Relaxed structures: Pmc21 ScAlN2(110) [wurtzite (10-10)] on I-42d CuAlTe2(110)

3 cells of ScAlN2(110) on 2 of CuAlTe2(110), with [1-11] along [1-10]; the film is strained by +2.2% and −0.9% in the plane and −1.1% along its normal. The learned potential PET-MAD placed the film on the substrate, for up to three pairs of terminations. DFT then relaxed up to 6 Å on each side of the interface, with the rest of the substrate held and the rest of the film rigid, and the same atoms of each slab alone.

The interface (60 Al, 18 Cu, 84 N, 42 Sc and 36 Te atoms), relaxed in r2SCAN+rVV10:
240
Lattice="4.9333 6.9338 0 -9.7455 6.9338 0 0 0 51.2" pbc="T T F"
Te -0.092 2.566 6.77
Te -2.498 9.5 6.77
Te -4.996 6.087 7.112
Te 2.344 6.087 7.112
Cu -0.404 0.307 7.811
Cu -2.81 7.241 7.811
Al 1.873 3.648 7.904
Al -0.533 10.582 7.904
Cu -0.842 3.397 9.064
Cu -3.248 10.33 9.064
Te -3.499 2.682 9.301
Te -1.187 5.999 9.285
Al -6.095 7.007 9.276
Al 1.245 7.007 9.276
Te -5.905 9.616 9.301
Te -3.593 12.933 9.285
Cu -4.847 3.472 11.346
Cu -7.253 10.406 11.346
Te 0.058 2.599 11.364
Te -4.896 6.05 11.435
Te 2.444 6.05 11.435
Al -2.417 6.899 11.407
Te -2.348 9.533 11.364
Al -4.823 13.833 11.407
Al -1.203 3.467 13.523
Cu -6.076 6.934 13.523
Cu 1.264 6.934 13.523
Te -6.083 9.503 13.485
Te 1.257 9.503 13.485
Al -3.609 10.401 13.523
Te -8.505 6.098 13.561
Te -1.166 6.098 13.561
Te -4.836 6.098 15.613
Te 2.504 6.098 15.613
Cu 0 0 15.65
Te -0.007 2.569 15.688
Al -4.873 3.467 15.65
Al 2.467 3.467 15.65
Cu -2.406 6.934 15.65
Te -2.413 9.503 15.688
Te -1.21 6.036 17.74
Te -3.616 12.97 17.74
Te -3.633 2.631 17.816
Cu -1.203 3.467 17.778
Al -6.076 6.934 17.778
Al 1.264 6.934 17.778
Te -6.039 9.565 17.816
Cu -3.609 10.401 17.778
Te 0.091 2.608 19.763
Te -4.806 5.927 19.846
Te -2.283 9.576 19.782
Cu 2.465 3.572 19.888
Al -2.39 6.963 19.924
Al -4.798 13.842 19.933
Te 2.427 6.123 19.989
Cu 0.188 10.275 20.077
Cu -6.185 6.949 21.668
Al -1.213 3.528 21.808
Te -6.045 9.474 21.892
Al -3.595 10.428 21.88
Te -8.537 6.097 22.114
Cu 1.275 6.974 22.148
Te -1.171 6.115 22.153
Te -3.617 2.65 22.348
Te -2.057 9.41 23.734
Te 0.173 2.663 23.839
Te -5.001 6.592 23.891
Te 2.661 5.612 24.001
Al -5.002 4.091 24.414
Cu -2.422 6.07 24.411
Al -6.915 9.899 24.395
Cu 4.014 7.583 24.82
N -6.649 9.121 26.061
Sc -1.328 3.776 26.171
N -4.868 4.025 26.231
N -2.174 5.628 26.266
Al -6.173 7.296 26.319
Sc -3.133 8.49 26.252
Sc -4.536 12.714 26.369
Al 1.797 5.385 26.528
N -0.426 0.809 26.727
N 1.241 7.216 26.652
Al 0.521 9.149 26.747
N -3.81 10.419 26.694
Sc 1.169 2.015 27.143
N -4.532 7.192 27.143
N 0.448 4.189 27.236
N 3.476 4.986 27.239
Al -3.819 5.402 27.166
N -7.524 6.309 27.181
Sc -1.924 11.122 27.172
N -2.686 2.723 27.303
Sc -0.622 6.633 27.266
N -1.273 8.667 27.331
Al -5.552 10.173 27.3
Al 2.809 7.874 27.463
N -3.76 5.149 29.12
Al -7.773 6.704 29.104
Sc -4.611 7.727 29.136
N -8.288 8.536 29.122
Al 0.301 4.444 29.184
Sc 3.529 5.448 29.236
Al -1.324 9.036 29.223
N -5.428 9.736 29.164
N -1.782 10.865 29.205
Sc -2.937 3.168 29.254
N -0.249 6.242 29.255
N 2.783 7.446 29.319
N 1.956 4.396 30.041
N -6.147 6.711 30.028
N 0.368 9.039 30.014
Sc -3.654 10.665 30.049
Sc -0.383 1.418 30.087
N -1.069 3.487 30.15
Al -5.446 4.963 30.09
Sc -2.081 6.085 30.12
Al 1.056 7.28 30.116
N -2.754 8.136 30.139
Al -7.079 9.578 30.095
N -4.288 12.75 30.093
Al -1.276 3.848 32.031
N -5.362 4.591 31.993
Sc 1.928 4.873 32.016
N 1.175 6.903 31.993
Sc -6.213 7.184 32.016
Al -2.88 8.47 32.031
N -6.967 9.214 31.993
Sc 0.324 9.496 32.016
Al -4.484 13.093 32.031
N -0.198 1.046 32.089
N -1.802 5.668 32.089
N -3.406 10.291 32.089
N 0.384 3.831 32.894
N -7.757 6.142 32.894
N -1.22 8.454 32.894
Al 1.097 2.087 32.951
N -2.721 2.947 32.986
Sc -3.653 5.494 32.966
Al -0.507 6.71 32.951
N -4.325 7.57 32.986
Sc 2.884 7.805 32.966
Sc -5.257 10.117 32.966
Al -2.111 11.332 32.951
N -5.929 12.193 32.986
N 1.212 1.726 34.859
Al -2.843 3.294 34.897
Sc 0.361 4.319 34.881
Al 3.694 5.605 34.897
N -0.392 6.349 34.859
Sc -7.781 6.63 34.881
Al -4.447 7.916 34.897
Sc -1.243 8.941 34.881
N -1.996 10.971 34.859
N -3.369 5.114 34.955
N 3.169 7.425 34.955
N -4.973 9.737 34.955
Al -0.47 1.533 35.817
N -1.183 3.277 35.76
Sc -5.22 4.94 35.831
Al -2.074 6.156 35.817
Sc 1.317 7.251 35.831
N -2.787 7.9 35.76
Sc -6.824 9.562 35.831
Al -3.678 10.778 35.817
N -4.391 12.522 35.76
N 2.25 4.705 35.852
N -5.892 7.016 35.852
N 0.646 9.327 35.852
N -0.355 1.172 37.725
Sc -1.206 3.765 37.747
N -1.959 5.795 37.725
Sc -2.81 8.387 37.747
N -3.563 10.417 37.725
Sc -4.415 13.01 37.747
N -4.936 4.56 37.821
Al 2.127 5.051 37.763
N 1.601 6.871 37.821
Al -6.014 7.362 37.763
N -6.54 9.183 37.821
Al 0.523 9.674 37.763
N -2.75 2.723 38.626
N -4.354 7.345 38.626
N -5.958 11.968 38.626
Sc 1.354 2.075 38.697
N 0.682 4.151 38.718
Al -3.641 5.602 38.683
N -7.459 6.462 38.718
Sc -0.25 6.697 38.697
Al 2.896 7.913 38.683
N -0.922 8.773 38.718
Al -5.245 10.224 38.683
Sc -1.854 11.32 38.697
Sc -2.796 3.19 40.622
Al 0.542 4.478 40.625
N -3.55 5.231 40.579
Sc 3.741 5.501 40.622
Al -7.599 6.789 40.625
N 2.988 7.542 40.579
Sc -4.4 7.812 40.622
Al -1.062 9.1 40.625
N -5.154 9.853 40.579
N 0.005 6.3 40.697
N -8.137 8.611 40.697
N -1.599 10.923 40.697
Sc -0.262 1.491 41.516
N -0.888 3.562 41.544
N 2.189 4.473 41.5
Al -5.224 5.055 41.507
Sc -1.866 6.113 41.516
N -5.953 6.785 41.5
Al 1.314 7.367 41.507
N -2.492 8.184 41.544
N 0.585 9.096 41.5
Al -6.828 9.678 41.507
Sc -3.47 10.736 41.516
N -4.096 12.807 41.544
N -5.097 4.69 43.43
N 1.44 7.001 43.43
N -6.701 9.312 43.43
N -0.005 1.067 43.547
Al -1.038 3.872 43.512
Sc 2.144 4.939 43.527
N -1.609 5.69 43.547
Sc -5.997 7.251 43.527
Al -2.642 8.495 43.512
Sc 0.54 9.562 43.527
N -3.213 10.312 43.547
Al -4.246 13.117 43.512
Al 1.283 2.27 44.009
Al -0.321 6.893 44.009
Al -1.925 11.515 44.009
N -2.459 2.89 44.27
N -4.064 7.512 44.27
N -5.668 12.135 44.27
N 0.612 3.88 44.366
Sc -3.463 5.615 44.436
N -7.529 6.191 44.366
Sc 3.074 7.926 44.436
N -0.992 8.502 44.366
Sc -5.067 10.238 44.436

The strained slab of Pmc21 ScAlN2(110) [wurtzite (10-10)] alone (42 Al, 84 N and 42 Sc atoms), relaxed in r2SCAN+rVV10:
168
Lattice="4.9333 6.9338 0 -9.7455 6.9338 0 0 0 32" pbc="T T F"
Sc -1.413 3.763 6.928
Sc -3.017 8.386 6.928
Sc -4.622 13.009 6.928
N -5.127 4.45 7.007
N 1.411 6.761 7.007
N -6.731 9.073 7.007
N -0.515 0.986 7.105
N -2.119 5.607 7.105
N -3.723 10.231 7.105
Al 1.882 5.078 7.345
Al -6.259 7.39 7.345
Al 0.278 9.701 7.345
Sc 1.154 2.002 7.832
N -2.899 2.644 7.81
Sc -0.45 6.625 7.832
N -4.502 7.266 7.809
Sc -2.054 11.248 7.832
N -6.107 11.889 7.81
N 0.442 4.05 7.924
Al -3.84 5.489 7.852
N -7.699 6.362 7.924
Al 2.697 7.801 7.853
N -1.162 8.673 7.924
Al -5.444 10.112 7.853
Sc -2.965 3.138 9.833
Al 0.313 4.424 9.847
N -3.755 5.144 9.816
Sc 3.573 5.449 9.834
Al -7.829 6.735 9.847
N 2.782 7.455 9.816
Sc -4.569 7.76 9.833
Al -1.291 9.046 9.847
N -5.359 9.766 9.816
N -0.187 6.235 9.861
N -8.328 8.546 9.861
N -1.791 10.858 9.861
Sc -0.43 1.433 10.727
N 1.996 4.415 10.662
Al -5.442 4.965 10.729
Sc -2.034 6.055 10.727
N -6.145 6.726 10.662
Al 1.095 7.276 10.729
N 0.392 9.037 10.662
Al -7.046 9.587 10.729
Sc -3.639 10.678 10.727
N -1.101 3.505 10.775
N -2.705 8.127 10.775
N -4.309 12.749 10.775
N -5.347 4.599 12.636
N 1.19 6.91 12.636
N -6.951 9.221 12.636
N -0.182 1.053 12.732
Al -1.26 3.855 12.674
Sc 1.944 4.88 12.658
N -1.786 5.676 12.732
Sc -6.198 7.192 12.658
Al -2.864 8.478 12.674
Sc 0.34 9.503 12.658
N -3.39 10.298 12.732
Al -4.468 13.1 12.674
N 0.4 3.838 13.537
N -7.741 6.15 13.537
N -1.204 8.461 13.537
Al 1.113 2.095 13.594
N -2.705 2.955 13.629
Sc -3.637 5.501 13.608
Al -0.491 6.717 13.594
N -4.309 7.577 13.629
Sc 2.9 7.813 13.608
Sc -5.241 10.124 13.608
Al -2.095 11.34 13.594
N -5.913 12.2 13.629
N 1.227 1.734 15.502
Al -2.827 3.301 15.539
Sc 0.376 4.326 15.524
Al 3.71 5.612 15.539
N -0.377 6.356 15.502
Sc -7.765 6.638 15.524
Al -4.431 7.924 15.539
Sc -1.228 8.949 15.524
N -1.981 10.979 15.502
N -3.353 5.121 15.598
N 3.184 7.433 15.598
N -4.957 9.744 15.598
N -1.167 3.284 16.403
N -2.771 7.907 16.403
N -4.375 12.529 16.403
Al -0.454 1.541 16.459
N 2.265 4.712 16.495
Sc -5.204 4.947 16.474
Al -2.058 6.163 16.459
N -5.876 7.023 16.495
Sc 1.333 7.259 16.474
N 0.661 9.334 16.495
Sc -6.808 9.57 16.474
Al -3.662 10.786 16.459
N -0.34 1.179 18.367
Sc -1.191 3.772 18.39
Al 2.143 5.058 18.405
N -1.944 5.802 18.367
Al -5.999 7.37 18.405
Sc -2.795 8.395 18.39
Al 0.539 9.681 18.405
N -3.548 10.424 18.367
Sc -4.399 13.017 18.39
N -4.92 4.567 18.463
N 1.617 6.879 18.463
N -6.524 9.19 18.463
Sc 1.37 2.082 19.34
N -2.734 2.73 19.268
Al -3.625 5.609 19.325
Sc -0.234 6.705 19.34
N -4.338 7.353 19.268
Al 2.912 7.92 19.325
Al -5.229 10.232 19.325
Sc -1.838 11.327 19.34
N -5.942 11.975 19.268
N 0.698 4.158 19.361
N -7.443 6.469 19.361
N -0.906 8.78 19.361
N -3.534 5.238 21.222
N 3.003 7.549 21.222
N -5.138 9.86 21.222
Sc -2.78 3.197 21.265
Al 0.558 4.485 21.267
Sc 3.757 5.508 21.265
N 0.02 6.307 21.34
Al -7.584 6.796 21.267
Sc -4.384 7.82 21.265
N -8.121 8.619 21.34
Al -1.046 9.107 21.267
N -1.584 10.93 21.34
N 2.204 4.481 22.142
Al -5.208 5.063 22.149
N -5.937 6.792 22.142
Al 1.33 7.374 22.149
N 0.6 9.103 22.142
Al -6.812 9.685 22.149
Sc -0.247 1.498 22.159
N -0.872 3.569 22.187
Sc -1.851 6.121 22.159
N -2.477 8.192 22.187
Sc -3.455 10.743 22.159
N -4.081 12.814 22.187
N -5.082 4.697 24.072
N 1.456 7.008 24.072
N -6.686 9.319 24.072
N 0.01 1.075 24.189
Al -1.022 3.88 24.155
Sc 2.16 4.947 24.17
N -1.594 5.697 24.189
Sc -5.981 7.258 24.17
Al -2.626 8.502 24.155
Sc 0.556 9.569 24.17
N -3.198 10.32 24.189
Al -4.23 13.124 24.155
Al 1.298 2.277 24.652
Al -0.306 6.9 24.652
Al -1.91 11.523 24.652
N -2.444 2.897 24.913
N -4.048 7.52 24.913
N -5.652 12.142 24.913
N 0.628 3.887 25.008
N -7.513 6.198 25.008
N -0.976 8.509 25.008
Sc -3.448 5.622 25.078
Sc 3.09 7.934 25.078
Sc -5.052 10.245 25.078
